Relaxed surfaces of AuSb7Rb8Mo8O48 (C2)

Miller indices refer to the conventional cell with roughly a = 14.4 Å, b = 15.3 Å, c = 10.0 Å, beta = 90.0°. A slab's termination, or an adsorbate's site, needn't be the most stable one. Unless it was free, the lattice is the bulk crystal's, which may come from another functional.

A (021) slab (2 Au, 16 Mo, 96 O, 16 Rb and 14 Sb atoms), relaxed in r2SCAN with the first 56 atoms held:
144
Lattice="14.3289 0 0 -7.133 12.6094 0 0 0 28.1566" pbc="T T F"
O 0.449 0.529 11.867
O 3.102 0.547 11.874
O 7.619 0.529 11.859
O 10.265 0.51 11.859
O 8.957 2.945 11.934
O 1.759 2.956 11.944
O -3.097 6.836 11.862
O -0.451 6.836 11.863
O 4.074 6.823 11.854
O 6.746 6.804 11.906
O 5.383 9.249 11.931
O -1.775 9.26 11.941
Mo 8.948 1.468 12.838
Mo -1.776 7.78 12.84
Mo 5.379 7.775 12.838
Mo 1.764 1.478 12.853
Rb 1.793 5.719 13.409
Rb 8.977 5.725 13.373
Rb -1.768 12.049 13.401
Rb 5.405 12.016 13.415
O -1.759 5.691 14.031
O 5.372 5.703 14.039
O -5.351 12.011 14.038
O 1.806 11.999 14.031
O 0.439 1.829 14.126
O 3.103 1.846 14.125
O 7.62 1.836 14.115
O 10.283 1.828 14.109
O -3.103 8.145 14.118
O -0.442 8.139 14.118
O 4.061 8.143 14.119
O 6.718 8.136 14.11
O 12.526 1.283 15.564
O 5.364 1.368 15.589
O 1.808 7.662 15.594
O 8.969 7.667 15.577
O -0.439 3.885 15.694
O 4.046 3.901 15.69
O 6.708 3.893 15.684
O 11.226 3.881 15.677
Mo -1.764 5.205 15.696
Mo 5.381 5.222 15.702
O -4.029 10.193 15.683
O 0.474 10.195 15.687
O 3.135 10.194 15.681
O 7.642 10.204 15.688
Mo -5.348 11.527 15.7
Mo 1.808 11.523 15.695
Sb 3.57 2.012 16.031
Sb 7.164 2.003 16.029
Sb 10.759 1.999 16.021
Sb -3.565 8.296 16.029
Sb 0.016 8.307 16.03
Sb 3.597 8.311 16.04
Sb 7.18 8.309 16.028
Au 0 1.984 16.053
O 9.1 3.861 7.678
O 1.827 3.958 7.833
O -1.732 10.23 7.801
O 5.324 10.359 7.803
O 5.316 5.937 9.166
Mo 8.985 3.523 9.305
O -1.76 6.06 9.311
O 6.655 8.489 9.254
O 1.832 12.293 9.328
O -5.318 12.358 9.299
O 7.651 2.131 9.405
Mo 1.832 3.544 9.447
Mo -1.752 9.833 9.42
Mo 5.437 9.82 9.383
O 10.325 2.128 9.484
O 0.484 2.176 9.511
O 3.149 2.172 9.483
Au 7.189 6.6 9.499
O -3.01 8.47 9.501
O -0.365 8.503 9.514
O 4.017 8.533 9.527
O 7.692 4.718 9.848
O 9.046 7.301 9.793
O 5.388 0.928 9.94
O 12.565 0.924 9.943
O 1.843 7.193 9.915
Sb 0.087 0.332 10.005
Sb 3.528 0.345 10.029
Sb 7.25 0.333 9.994
Sb 10.698 0.312 10.004
O 10.363 4.729 10.042
Sb -3.513 6.616 9.987
Sb -0.026 6.654 10.005
Sb 3.739 6.659 9.99
O 0.437 4.776 10.077
O 3.113 4.785 10.12
O -3.083 11.097 10.056
O -0.407 11.085 10.09
O 4.079 11.088 10.138
O 6.782 11.078 10.068
Rb -1.766 3.501 11.721
Rb 5.637 3.9 11.706
Rb 1.976 9.782 11.73
Rb 8.559 9.426 11.985
O 7.608 0.116 16.246
O 0.409 0.081 16.324
O 3.101 0.117 16.281
O 10.278 0.107 16.269
O -3.112 6.391 16.257
O -0.443 6.416 16.25
O 4.058 6.411 16.311
O 6.718 6.421 16.262
O 8.974 2.61 16.489
O -1.786 8.916 16.489
O 5.381 8.916 16.545
O 1.806 2.652 16.584
Rb 8.898 5.336 17.738
Rb -1.725 11.62 17.747
Rb 1.764 5.31 17.772
Rb 5.406 11.632 17.775
O 4.099 2.011 17.935
O 11.25 2.014 17.935
O -0.499 2.141 17.913
O 6.643 2.175 17.894
O -4.044 8.311 17.938
O 3.083 8.337 17.948
O 0.536 8.49 17.894
O 7.739 8.478 17.887
O -1.612 4.808 17.996
O 5.583 4.813 18.029
O -5.498 11.114 17.999
O 1.629 11.133 17.992
Mo 5.186 3.339 18.922
Mo 12.224 3.372 18.911
Mo -5.138 9.642 18.915
Mo 1.995 9.668 18.917
Rb 1.693 1.438 19.423
Rb 8.798 1.604 19.53
Rb -1.64 7.89 19.525
Rb 5.519 7.864 19.474
O 3.657 3.744 19.71
O 10.755 3.875 19.723
O -3.628 10.047 19.736
O 3.505 10.075 19.735
O -1.012 2.99 20.199
O 8.098 9.433 20.247
O 6.251 3.105 20.274
O 0.902 9.463 20.251

A (100) slab (2 Au, 16 Mo, 96 O, 16 Rb and 14 Sb atoms), relaxed in r2SCAN:
144
Lattice="10.0251 0 0 0 15.2965 0 0 0 30.2535" pbc="T T F"
Sb 4.921 8.092 8.038
Sb 9.962 11.968 8.011
O 2.623 2.501 8.228
O 3.691 9.568 8.341
O 1.201 10.522 8.363
O 1.094 13.468 8.377
O 3.638 14.39 8.433
O 3.734 6.616 8.484
O 1.209 5.632 8.74
Rb 5.72 3.126 9.142
O 8.763 3.62 9.056
O 9.057 4.681 9.637
O 3.124 11.971 9.608
Mo 2.621 13.66 9.581
O 1.805 8.199 9.744
Mo 2.359 9.833 9.712
O 5.954 0.346 9.789
O 1.666 0.474 9.823
Mo 2.545 5.904 9.806
O 5.821 8.208 9.768
O 9.082 11.876 9.758
Mo 2.301 2.108 9.853
O 3.233 4.319 10.069
Rb 8.847 0.16 10.202
Rb 8.89 8.133 10.277
Rb 6.038 11.88 10.26
O 1.017 2.949 10.831
O 3.814 1.854 10.857
O 3.754 9.697 11.014
O 1.219 10.512 11.045
O 1.137 13.406 11.055
O 3.628 14.29 11.111
O 3.62 6.849 11.198
O 1.242 5.901 11.298
Sb 5.022 0.339 11.449
Au 9.93 4.455 11.533
Sb 4.947 8.203 11.568
Sb 9.999 11.973 11.551
O 6.291 1.851 11.948
O 8.611 2.988 11.878
O 8.626 5.869 11.936
O 6.252 6.783 12.072
O 6.32 9.566 12.061
O 8.732 10.532 12.072
O 8.602 13.292 12.051
O 6.202 14.207 12.132
O 4.248 0.548 13.249
O 8.293 0.506 13.23
Mo 7.631 2.116 13.23
Rb 3.685 3.901 13.171
O 0.813 4.236 13.311
O 6.677 4.343 13.324
Rb 1.442 15.129 13.337
Mo 7.293 5.956 13.363
O 8.268 8.128 13.378
O 4.242 8.338 13.391
Mo 7.653 9.751 13.404
Rb 3.596 11.449 13.434
O 0.764 11.978 13.367
Mo 7.346 13.516 13.433
Rb 1.419 7.723 13.483
O 6.708 11.905 13.502
O 6.306 1.933 14.576
O 8.693 2.898 14.582
O 8.709 5.7 14.587
O 6.276 6.722 14.736
O 8.756 10.509 14.714
O 8.733 13.357 14.704
O 6.349 14.416 14.75
O 6.344 9.544 14.754
Sb 5.007 0.531 15.06
Sb 9.991 4.28 15.083
Sb 4.996 8.18 15.194
Sb 0.012 11.929 15.17
O 3.659 1.896 15.499
O 1.247 2.861 15.54
O 1.269 5.709 15.549
O 3.654 6.767 15.504
O 3.727 14.37 15.518
O 3.696 9.582 15.677
O 1.31 10.546 15.671
O 1.293 13.348 15.667
Rb 8.584 0.075 16.771
Mo 2.35 2.103 16.849
Rb 6.407 3.801 16.82
O 3.294 4.257 16.752
Mo 2.656 5.868 16.821
O 1.735 0.48 16.875
O 5.761 0.689 16.863
O 9.239 4.33 16.886
Rb 8.561 7.48 16.916
O 9.19 11.884 16.942
O 3.326 11.991 16.93
Mo 2.709 13.604 16.891
O 1.71 8.154 17.024
O 5.754 8.196 17.004
Mo 2.371 9.765 17.024
Rb 6.318 11.55 17.082
O 3.801 6.559 18.122
O 3.682 1.917 18.193
O 1.271 2.884 18.181
O 1.401 5.644 18.202
O 3.751 14.431 18.182
O 3.712 9.499 18.306
O 1.377 13.517 18.317
O 1.391 10.636 18.375
Sb 5.056 0.555 18.686
Sb 0.003 4.325 18.703
Au 0.072 12.103 18.721
Sb 4.98 7.987 18.804
O 8.761 13.55 18.955
O 6.375 6.641 19.142
O 6.382 14.497 19.055
O 6.249 2.048 19.24
O 8.784 2.863 19.208
O 8.865 5.758 19.198
O 6.189 9.502 19.396
O 8.986 10.597 19.422
Rb 1.113 0.484 19.976
Rb 3.965 4.232 19.994
Rb 1.155 7.808 20.051
O 6.769 11.967 20.184
O 8.336 8.122 20.43
Mo 7.701 9.756 20.4
Mo 7.457 13.552 20.447
O 4.182 0.56 20.486
O 8.197 0.55 20.509
Mo 7.643 2.185 20.542
O 0.921 4.228 20.496
O 4.048 7.995 20.465
O 6.879 4.323 20.645
O 0.946 12.329 20.616
Mo 7.382 6.012 20.672
Rb 4.283 10.775 21.111
O 1.239 11.268 21.197
O 8.794 13.281 21.514
O 6.365 6.741 21.821
O 6.268 14.264 21.769
O 6.312 1.92 21.913
O 8.801 2.874 21.891
O 8.908 5.82 21.876
O 7.38 10.149 22.026
Sb 5.082 0.444 22.216
Sb 0.041 4.32 22.242

A (111) slab (2 Au, 16 Mo, 96 O, 16 Rb and 14 Sb atoms), relaxed in r2SCAN with the first 72 atoms held:
144
Lattice="10.4798 0 0 0.7054 14.4699 0 0 0 31.6443" pbc="T T F"
O 9.084 2.165 12.815
O 9.449 9.396 12.825
O 6.659 5.855 12.918
O 7.003 13.11 12.925
O 6.405 1.396 12.992
O 9.197 4.968 13.016
O 6.781 8.614 13.006
O 9.549 12.219 13.018
Mo 5.227 0.164 13.311
Sb 10.452 3.503 13.342
Mo 5.603 7.382 13.313
Sb 10.795 10.749 13.343
O 1.129 1.952 13.659
O 3.999 5.632 13.694
O 1.516 9.249 13.697
O 4.337 12.893 13.691
O 3.737 1.195 13.778
O 1.324 4.847 13.837
O 4.116 8.427 13.787
O 1.667 12.107 13.842
Rb 9.258 0.031 14.819
Rb 9.612 7.232 14.808
Mo 2.815 5.268 14.908
Mo 3.161 12.526 14.907
Rb 6.801 3.768 14.991
Rb 7.173 11.022 14.995
O 2.056 7.002 15.092
O 5.933 7.021 15.131
O 2.337 14.247 15.108
O 6.272 14.278 15.129
Au 2.388 1.613 15.169
O 3.137 3.448 15.199
O 9.751 3.463 15.195
Sb 2.758 8.852 15.152
O 3.481 10.699 15.179
O 10.091 10.718 15.191
O 3.865 5.616 16.449
O 4.203 12.878 16.446
O 1.412 9.309 16.524
O 1.06 2.041 16.583
O 1.196 4.838 16.614
O 3.953 8.437 16.642
O 1.552 12.069 16.62
O 3.594 1.238 16.714
Mo 10.494 3.612 16.928
Mo 10.848 10.844 16.929
Sb 5.211 6.977 16.967
Sb 5.559 14.227 16.964
O 8.875 1.889 17.309
O 6.403 5.473 17.334
O 9.229 9.115 17.301
O 6.757 12.723 17.327
O 9.012 4.655 17.41
O 9.362 11.892 17.402
O 6.213 1.102 17.468
O 6.559 8.331 17.459
Mo 7.704 1.523 18.53
Rb 4.002 3.463 18.454
Mo 8.054 8.758 18.52
Rb 4.371 10.693 18.455
Rb 1.575 7.219 18.624
Rb 1.961 14.462 18.597
O 0.351 3.25 18.744
O 6.947 3.252 18.749
O 0.702 10.484 18.741
O 7.297 10.486 18.722
Sb 7.655 5.096 18.787
O 8.381 6.929 18.8
O 4.501 6.95 18.818
Sb 8.013 12.327 18.777
O 4.871 14.176 18.825
O 8.739 14.164 18.807
O 10.871 10.615 7.964
O 0.729 3.236 8.531
O 4.501 7.853 8.538
Rb 4.457 11.212 8.5
O 4.838 14.193 8.507
O 1.854 12.508 9.232
Mo 0.637 11.322 9.484
O 1.677 5.419 9.832
Sb 5.307 0.024 9.855
Mo 0.461 4.206 9.888
Sb 5.648 7.362 9.85
O 6.652 5.752 10.029
O 6.411 1.543 10.106
O 9.176 2.189 10.104
O 9.278 5.009 10.066
O 6.886 8.778 10.11
O 9.595 9.506 10.128
O 9.628 12.261 10.079
O 7.029 12.905 10.064
O 1.683 10.043 10.564
Mo 8.036 1.848 11.293
Mo 8.408 9.1 11.272
O 8.22 0.004 11.473
O 4.374 0.123 11.538
O 0.783 3.361 11.501
O 7.236 3.565 11.5
Sb 7.977 5.385 11.502
O 4.757 7.245 11.547
O 8.626 7.244 11.486
O 7.625 10.774 11.548
O 1.272 11.063 11.534
Sb 8.323 12.593 11.519
Rb 4.307 3.588 11.62
Rb 2.101 14.346 11.624
Rb 1.912 7.427 11.657
O 8.802 1.825 19.966
O 9.223 9.176 19.982
O 8.985 4.755 20.177
O 6.362 5.538 20.156
O 6.528 8.358 20.212
O 6.682 12.771 20.181
O 9.196 11.915 20.316
O 6.256 1.065 20.439
Mo 5.694 14.347 20.546
O 3.478 1.251 20.626
Sb 10.556 10.572 20.611
O 3.499 12.657 20.616
Sb 10.023 3.196 20.732
Mo 5.372 7.112 20.707
O 2.17 10.437 20.875
O 0.65 1.482 20.955
O 1.177 4.188 21.216
O 3.903 8.178 21.164
O 3.882 5.257 21.316
Au 2.056 8.638 21.668
O 0.725 12.217 21.796
Rb 8.975 6.973 21.91
Rb 5.821 10.618 21.94
Sb 2.219 1.49 21.998
O 1.599 6.725 22.05
Mo 2.538 12.444 22.045
Rb 8.709 0.047 22.059
O 10.71 9.3 22.105
O 5.422 13.966 22.21
Rb 6.413 3.732 22.277
Mo 2.447 5.107 22.302
O 5.936 6.819 22.328
O 9.214 3.04 22.404
O 2.546 14.214 22.783
O 2.758 2.92 23.039
O 3.335 11.447 23.179
O 2.861 5.25 23.943

A (010) slab (2 Au, 16 Mo, 96 O, 16 Rb and 14 Sb atoms), relaxed in r2SCAN with the first 60 atoms held:
144
Lattice="10.0251 0 0 -0.045 14.3288 0 0 0 31.1965" pbc="T T F"
O 5.791 1.792 12.307
O 4.218 5.37 12.324
O 5.762 8.959 12.324
O 4.189 12.537 12.307
O 3.7 0.466 13.68
O 3.707 3.112 13.693
O 6.334 4.051 13.682
O 6.308 6.703 13.687
O 3.672 7.625 13.687
O 3.646 10.278 13.682
O 6.273 11.217 13.693
O 6.28 13.863 13.68
Mo 2.355 1.791 13.889
Mo 7.664 5.393 13.895
Mo 2.316 8.936 13.895
Mo 7.625 12.538 13.889
O 1.292 0.46 14.681
O 1.294 3.122 14.681
O 8.732 4.057 14.683
O 8.711 6.722 14.695
O 1.269 7.607 14.695
O 1.248 10.271 14.683
O 8.686 11.206 14.681
O 8.688 13.869 14.681
Rb 6.387 1.788 15.567
Rb 3.633 5.385 15.598
Rb 6.347 8.944 15.598
Rb 3.593 12.541 15.567
Sb 0 0 16.102
O 3.285 1.785 16.099
O 9.248 1.798 16.137
Sb -0.003 3.595 16.098
O 6.732 5.372 16.097
Au -0.022 7.164 16.133
O 3.248 8.957 16.097
Sb 9.983 10.734 16.098
O 0.732 12.531 16.137
O 6.695 12.544 16.099
O 0.837 5.364 16.169
O 9.143 8.965 16.169
O 1.314 0.455 17.507
O 1.305 3.101 17.507
O 8.712 4.07 17.507
O 1.268 10.259 17.507
O 8.675 11.228 17.507
O 8.666 13.874 17.507
O 8.687 6.742 17.56
O 1.293 7.587 17.56
Mo 2.653 1.785 17.711
Mo 7.355 5.371 17.712
Mo 2.625 8.958 17.712
Mo 7.327 12.544 17.711
O 3.718 0.454 18.509
O 3.714 3.115 18.506
O 6.289 4.049 18.508
O 6.292 6.706 18.505
O 3.688 7.622 18.505
O 3.691 10.28 18.508
O 6.266 11.214 18.506
O 6.262 13.875 18.509
O 9.928 1.943 7.648
O 9.792 9.324 7.746
O 0.659 12.416 7.853
O 0.704 5.112 7.994
Au 0.382 0.057 8.088
Sb 0.02 7.208 8.24
O 6.46 5.437 8.424
O 6.574 12.647 8.41
O 3.195 1.99 8.452
O 3.169 9.052 8.489
Sb 0.035 3.524 8.696
Sb -0.029 10.876 8.776
Rb 3.722 12.407 8.902
O 8.469 3.831 9.637
O 8.702 6.586 9.581
O 1.565 0.188 9.659
O 1.129 7.748 9.784
O 8.442 10.954 9.818
Mo 7.196 5.429 9.924
O 8.716 13.589 9.87
O 1.331 10.523 10.041
Mo 7.246 12.625 9.978
Mo 2.724 1.811 10.055
O 1.117 2.941 10.139
Mo 2.642 8.927 10.084
O 3.704 0.427 10.819
O 6.303 6.76 10.844
O 3.657 7.593 10.846
O 6.186 11.264 10.848
O 6.238 13.95 10.849
O 3.726 3.096 10.88
O 6.277 4.104 10.855
O 3.671 10.248 10.892
Rb 8.55 1.555 11.679
Rb 8.544 8.829 11.843
Rb 1.351 5.529 12.087
O 1.733 1.709 12.279
Sb 5.033 3.591 12.295
O 8.312 5.418 12.289
Sb 4.992 7.169 12.28
O 1.672 8.89 12.283
Sb 4.992 10.753 12.28
O 8.269 12.524 12.294
Rb 1.253 12.594 12.297
Sb 4.972 14.323 12.289
Rb 8.538 1.818 19.208
Rb 8.536 9.087 19.249
Rb 1.206 5.39 19.345
Rb 1.223 12.587 19.394
O 8.365 12.27 19.827
O 4.098 12.544 19.813
O 1.366 1.664 19.901
Sb 5.046 3.636 19.935
O 8.358 5.108 19.86
O 4.128 5.397 19.949
Sb 5 7.144 19.91
O 1.4 9.104 19.861
O 5.639 8.952 20.032
Sb 4.983 10.818 19.981
Sb 4.918 14.289 19.966
O 5.655 1.792 20.054
O 3.463 0.412 21.272
O 6.211 4.122 21.35
O 3.466 10.345 21.283
O 6.262 11.261 21.3
Mo 2.203 1.725 21.426
Mo 7.797 5.722 21.428
Mo 2.182 9.056 21.412
Mo 7.741 12.877 21.378
O 8.681 0.062 21.463
O 6.146 6.753 21.46
O 6.072 13.891 21.466
O 3.706 3.098 21.58
O 2.36 3.69 21.634
O 8.769 7.174 21.576
O 3.692 7.672 21.581
O 2.34 7.1 21.662
O 1.127 9.554 22.647
O 1.216 1.305 22.736
O 8.357 12.012 22.743
Rb 7.345 2.026 22.765
O 8.294 4.786 22.8
Rb 7.55 9.394 22.818
Rb 4.226 5.371 23.101
